Relaxed structures: R-3m Bi4Se3(0001) on Pm-3m TmAu(111)

4 cells of Bi4Se3(0001) on 3 of TmAu(111), with [11-20] along [1-21]; the film is strained by +0.5% and +0.5% in the plane and −0.7% along its normal. The learned potential PET-MAD placed the film on the substrate, for up to three pairs of terminations. DFT then relaxed up to 6 Å on each side of the interface, with the rest of the substrate held and the rest of the film rigid, and the same atoms of each slab alone.

The interface (18 Au, 16 Bi, 12 Se and 18 Tm atoms), relaxed in r2SCAN+rVV10:
64
Lattice="0 8.5966 0 -7.4449 -4.2983 0 0 0 38.4" pbc="T T F"
Au -2.482 -1.427 7.028
Au -4.964 2.871 7.028
Au 0 2.871 7.028
Tm -4.963 -2.862 7.651
Tm -2.481 1.437 7.651
Tm 0 5.735 7.651
Au -4.969 0.001 8.949
Au -0.005 0.001 8.949
Au -2.487 4.299 8.949
Tm -2.483 -1.431 9.879
Tm -4.964 2.868 9.879
Tm -0.001 2.868 9.879
Au -4.962 -2.862 10.67
Au -7.443 1.436 10.67
Au -2.48 1.436 10.67
Tm -4.963 0 11.992
Tm 0 0 11.992
Tm -2.482 4.298 11.992
Au -7.4 -1.449 12.923
Au -4.972 2.867 12.941
Au -2.48 -1.429 12.963
Tm -4.933 5.738 13.809
Tm -2.494 1.456 13.855
Tm -0.005 5.713 13.911
Au -0.127 8.52 14.997
Au -4.947 0.161 15.14
Au -2.321 4.218 15.224
Tm -7.332 -1.488 15.933
Tm -4.982 2.976 15.913
Tm -2.498 7.116 15.939
Au -2.477 1.444 16.604
Au -4.872 5.757 16.608
Au -7.384 1.38 16.76
Tm -4.782 0.413 18.392
Tm -0.446 -0.176 18.525
Tm -2.112 4.041 18.477
Se -6.875 -1.837 18.579
Se -4.995 3.419 18.623
Se -2.882 6.815 18.702
Se -2.537 1.382 19.934
Bi -7.226 0.885 20.258
Bi -6.719 3.577 21.368
Bi -3.288 3.669 21.524
Bi -3.877 -0.666 21.903
Se -1.386 7.788 23.274
Se -1.294 3.444 23.438
Se -4.804 5.714 23.358
Se -4.874 1.226 23.537
Bi -6.155 -0.834 25.223
Bi -2.433 1.315 25.223
Bi -6.155 3.465 25.223
Bi -2.433 5.614 25.223
Se -7.396 -2.981 26.711
Se -3.673 -0.832 26.711
Se -7.396 1.317 26.711
Se -3.673 3.466 26.711
Bi -4.916 1.314 29.275
Bi -1.193 3.463 29.275
Bi -4.916 5.612 29.275
Bi -1.193 7.761 29.275
Bi -6.157 -0.835 31.009
Bi -2.434 1.314 31.009
Bi -6.157 3.464 31.009
Bi -2.434 5.613 31.009

The strained slab of R-3m Bi4Se3(0001) alone (16 Bi and 12 Se atoms), relaxed in r2SCAN+rVV10:
28
Lattice="0 8.5966 0 -7.4449 -4.2983 0 0 0 24" pbc="T T F"
Se -5.991 -0.784 6.51
Se -2.268 1.365 6.51
Se -5.991 3.514 6.51
Se -2.268 5.663 6.51
Bi -7.235 -2.94 7.965
Bi -3.513 -0.791 7.965
Bi -7.235 1.358 7.965
Bi -3.513 3.507 7.965
Se -4.748 1.369 9.843
Se -1.026 3.518 9.843
Se -4.748 5.667 9.843
Se -1.026 7.816 9.843
Bi -5.997 -0.793 11.678
Bi -2.274 1.357 11.678
Bi -5.997 3.506 11.678
Bi -2.274 5.655 11.678
Se -7.237 -2.94 13.166
Se -3.515 -0.791 13.166
Se -7.237 1.358 13.166
Se -3.515 3.507 13.166
Bi -4.757 1.355 15.73
Bi -1.035 3.504 15.73
Bi -4.757 5.653 15.73
Bi -1.035 7.803 15.73
Bi -5.998 -0.793 17.464
Bi -2.276 1.356 17.464
Bi -5.998 3.505 17.464
Bi -2.276 5.654 17.464

The interface (18 Au, 16 Bi, 12 Se and 18 Tm atoms), relaxed in r2SCAN+rVV10:
64
Lattice="0 8.5966 0 -7.4449 -4.2983 0 0 0 38.4" pbc="T T F"
Au -2.482 -1.427 6.918
Au -4.964 2.871 6.918
Au 0 2.871 6.918
Tm -4.963 -2.862 7.541
Tm -2.481 1.437 7.541
Tm 0 5.735 7.541
Au -4.969 0.001 8.839
Au -0.005 0.001 8.839
Au -2.487 4.299 8.839
Tm -2.483 -1.431 9.769
Tm -4.964 2.868 9.769
Tm -0.001 2.868 9.769
Au -4.962 -2.862 10.56
Au -7.443 1.436 10.56
Au -2.48 1.436 10.56
Tm -4.963 0 11.882
Tm 0 0 11.882
Tm -2.482 4.298 11.882
Au -7.402 -1.513 12.817
Au -2.475 -1.377 12.914
Au -4.948 2.885 12.862
Tm -2.525 1.477 13.847
Tm -0.033 5.654 13.752
Tm -4.864 5.762 13.778
Au -0.062 8.438 14.736
Au -4.98 0.147 15.053
Au -2.354 4.346 15.175
Tm -7.353 -1.612 15.769
Tm -5.012 3.019 15.847
Tm -2.448 -1.325 15.978
Au -7.407 1.392 16.562
Au -2.609 1.666 16.73
Au -4.761 5.782 16.657
Tm -5.188 0.282 18.131
Tm -1.631 4.255 18.427
Bi -6.89 -2.385 18.761
Tm -0.161 7.582 18.78
Bi -4.518 3.378 18.993
Bi -3.274 6.695 19.146
Bi -2.536 1.123 20.094
Bi -6.743 0.944 20.885
Bi -6.332 -2.904 21.783
Bi -1.311 3.28 22.041
Bi -0.823 7.669 22.018
Se -5.919 -1.143 24.65
Se -2.221 1.037 24.672
Se -5.903 3.171 24.653
Se -2.216 5.323 24.657
Bi -7.168 -3.274 26.159
Bi -3.446 -1.125 26.159
Bi -7.168 1.024 26.159
Bi -3.446 3.173 26.159
Se -4.684 1.028 27.969
Se -0.962 3.177 27.969
Se -4.684 5.326 27.969
Se -0.962 7.475 27.969
Bi -5.92 -1.116 29.851
Bi -2.198 1.033 29.851
Bi -5.92 3.182 29.851
Bi -2.198 5.331 29.851
Se -7.164 -3.266 31.299
Se -3.441 -1.117 31.299
Se -7.164 1.033 31.299
Se -3.441 3.182 31.299

The strained slab of R-3m Bi4Se3(0001) alone (16 Bi and 12 Se atoms), relaxed in r2SCAN+rVV10:
28
Lattice="0 8.5966 0 -7.4449 -4.2983 0 0 0 24" pbc="T T F"
Bi -7.11 -3.228 6.558
Bi -3.387 -1.079 6.559
Bi -7.11 1.07 6.559
Bi -3.387 3.22 6.558
Bi -4.63 1.068 8.261
Bi -0.908 3.217 8.262
Bi -4.63 5.366 8.261
Bi -0.907 7.515 8.261
Se -5.885 -1.109 10.818
Se -2.163 1.04 10.818
Se -5.885 3.189 10.818
Se -2.163 5.338 10.818
Bi -7.126 -3.259 12.322
Bi -3.404 -1.11 12.322
Bi -7.126 1.039 12.322
Bi -3.404 3.188 12.322
Se -4.642 1.043 14.133
Se -0.92 3.192 14.133
Se -4.642 5.341 14.133
Se -0.92 7.49 14.133
Bi -5.879 -1.101 16.014
Bi -2.156 1.048 16.014
Bi -5.879 3.197 16.014
Bi -2.156 5.346 16.014
Se -7.122 -3.251 17.463
Se -3.4 -1.102 17.463
Se -7.122 1.048 17.463
Se -3.4 3.197 17.463
